Relaxed structures from a DFT study of the gas-phase reaction HfCp2Cl2 + SiH3NHSiH3 → Hf(N(SiH3)2)CpCl2 + CpH; second reactant: a molecular model of an imide bridge, surface modeled: silicon nitride

They can include metastable forms and fragments. Learned potentials proposed many of the starting structures.

A free molecule (5 C, 2 Cl, 11 H, 1 Hf, 1 N and 2 Si atoms, singlet), relaxed in ωB97X-D3(BJ):
22
pbc="F F F"
Hf -0.062 -0.099 1.053
C -0.926 -2.275 0.203
H -0.279 -3.147 0.29
C -0.969 -1.373 -0.887
H -0.381 -1.453 -1.801
C -1.915 -0.357 -0.58
H -2.166 0.497 -1.21
C -2.466 -0.644 0.694
H -3.203 -0.041 1.222
C -1.847 -1.821 1.184
H -2.024 -2.284 2.155
Cl 1.436 -1.422 2.327
Cl -0.917 1.589 2.482
Si 2.278 1.832 0.522
H 3.654 1.444 0.118
H 2.097 3.288 0.294
H 2.093 1.535 1.968
N 1.08 0.894 -0.313
Si 1.114 0.941 -2.034
H 1.646 -0.323 -2.61
H -0.241 1.162 -2.603
H 1.997 2.057 -2.474

The reactants' complex (10 C, 2 Cl, 17 H, 1 Hf, 1 N and 2 Si atoms, singlet), relaxed in ωB97X-D3(BJ):
33
pbc="F F F"
Hf -0.268 -1.042 0.083
C -0.699 -0.981 -2.355
H -1.592 -1.466 -2.75
C -0.594 0.377 -1.966
H -1.402 1.106 -1.957
C 0.726 0.608 -1.519
H 1.107 1.537 -1.1
C 1.457 -0.603 -1.668
H 2.501 -0.751 -1.394
C 0.583 -1.582 -2.189
H 0.843 -2.613 -2.424
C 0.07 -3.489 0.297
H 0.943 -3.945 -0.168
C -1.211 -3.314 -0.301
H -1.49 -3.604 -1.313
C -2.054 -2.694 0.647
H -3.088 -2.39 0.487
C -1.305 -2.5 1.841
H -1.665 -2.012 2.746
C -0.007 -3.011 1.63
H 0.812 -2.988 2.346
Cl -1.948 0.517 0.85
Cl 1.521 -0.296 1.526
Si 2.161 3.285 1.261
H 2.372 4.746 1.088
H 2.713 2.846 2.567
H 2.935 2.592 0.189
N 0.468 2.988 1.175
H 0.17 2.078 1.506
Si -0.748 3.923 0.398
H -0.198 5.29 0.202
H -1.123 3.397 -0.947
H -1.989 3.992 1.211
